Relaxed crystal structures

LiIr4Bi12 (Im-3), relaxed in r2SCAN+rVV10:
{"group": "Im-3", "cell": {"a": 9.718}, "sites": [["Li", "2a", 0, 0, 0], ["Ir", "8c", 0.25, 0.25, 0.25], ["Bi", "24g", 0, 0.1567, 0.335]]}

IrSb3 (Im-3), relaxed in r2SCAN+rVV10:
{"group": "Im-3", "cell": {"a": 9.294}, "sites": [["Ir", "8c", 0.25, 0.25, 0.25], ["Sb", "24g", 0, 0.1533, 0.3397]]}

BaIr4Sb12 (Im-3), relaxed in r2SCAN+rVV10:
{"group": "Im-3", "cell": {"a": 9.399}, "sites": [["Ba", "2a", 0, 0, 0], ["Ir", "8c", 0.25, 0.25, 0.25], ["Sb", "24g", 0, 0.1564, 0.3431]]}

KIr4Sb12 (Im-3), relaxed in r2SCAN+rVV10:
{"group": "Im-3", "cell": {"a": 9.361}, "sites": [["K", "2a", 0, 0, 0], ["Ir", "8c", 0.25, 0.25, 0.25], ["Sb", "24g", 0, 0.155, 0.342]]}

KBa12Ir4 (Im-3), relaxed in r2SCAN+rVV10:
{"group": "Im-3", "cell": {"a": 11.711}, "sites": [["K", "2a", 0, 0, 0], ["Ir", "8c", 0.25, 0.25, 0.25], ["Ba", "24g", 0, 0.1942, 0.3077]]}

Ir(HF2)3 (Im-3), relaxed in r2SCAN+rVV10:
{"group": "Im-3", "cell": {"a": 10.246}, "sites": [["Ir", "8c", 0.25, 0.25, 0.25], ["F", "48h", 0.1101, 0.3223, 0.134], ["H", "24g", 0, 0.3164, 0.1453]]}

IrO3 (Im-3), relaxed in r2SCAN:
{"group": "Im-3", "cell": {"a": 7.167}, "sites": [["Ir", "8c", 0.25, 0.25, 0.25], ["O", "24g", 0, 0.181, 0.3059]]}

BaIr4Bi12 (Im-3), relaxed in r2SCAN+rVV10:
{"group": "Im-3", "cell": {"a": 9.786}, "sites": [["Ba", "2a", 0, 0, 0], ["Ir", "8c", 0.25, 0.25, 0.25], ["Bi", "24g", 0, 0.1593, 0.3386]]}

Na3Ba13Ir4 (Im-3m), relaxed in r2SCAN+rVV10:
{"group": "Im-3m", "cell": {"a": 12.277}, "sites": [["Na", "6b", 0, 0.5, 0.5], ["Ba", "2a", 0, 0, 0], ["Ba", "24h", 0, 0.2538, 0.2538], ["Ir", "8c", 0.25, 0.25, 0.25]]}

Ba9Ir2 (Im-3), relaxed in r2SCAN+rVV10:
{"group": "Im-3", "cell": {"a": 15.033}, "sites": [["Ir", "12e", 0.3501, 0, 0.5], ["Ba", "12d", 0.3624, 0, 0], ["Ba", "24g", 0, 0.2982, 0.3593], ["Ba", "16f", 0.1612, 0.1612, 0.1612], ["Ba", "2a", 0, 0, 0]]}

IrTe3 (Im-3), relaxed in r2SCAN+rVV10:
{"group": "Im-3", "cell": {"a": 9.618}, "sites": [["Ir", "8c", 0.25, 0.25, 0.25], ["Te", "24g", 0, 0.1548, 0.3252]]}

BaIr4As12 (Im-3), relaxed in r2SCAN+rVV10:
{"group": "Im-3", "cell": {"a": 8.614}, "sites": [["Ba", "2a", 0, 0, 0], ["Ir", "8c", 0.25, 0.25, 0.25], ["As", "24g", 0, 0.1487, 0.3518]]}

Li3IrH6 (Im-3m), relaxed in r2SCAN:
{"group": "Im-3m", "cell": {"a": 10.306}, "sites": [["Li", "24h", 0, 0.2545, 0.2545], ["Ir", "8c", 0.25, 0.25, 0.25], ["H", "48k", 0.1433, 0.1433, 0.309]]}

IrCu3H6 (Im-3m), relaxed in r2SCAN+rVV10:
{"group": "Im-3m", "cell": {"a": 9.671}, "sites": [["Ir", "8c", 0.25, 0.25, 0.25], ["Cu", "24h", 0, 0.1942, 0.1942], ["H", "48k", 0.1358, 0.1358, 0.3189]]}

IrF3 (Im-3), relaxed in r2SCAN+rVV10:
{"group": "Im-3", "cell": {"a": 7.433}, "sites": [["Ir", "8c", 0.25, 0.25, 0.25], ["F", "24g", 0, 0.1732, 0.3167]]}

BaIr4Bi12 (Im-3), relaxed in r2SCAN:
{"group": "Im-3", "cell": {"a": 9.835}, "sites": [["Ba", "2a", 0, 0, 0], ["Ir", "8c", 0.25, 0.25, 0.25], ["Bi", "24g", 0, 0.1594, 0.3384]]}

BaIr4Sb12 (Im-3), relaxed in r2SCAN:
{"group": "Im-3", "cell": {"a": 9.439}, "sites": [["Ba", "2a", 0, 0, 0], ["Ir", "8c", 0.25, 0.25, 0.25], ["Sb", "24g", 0, 0.1565, 0.3429]]}
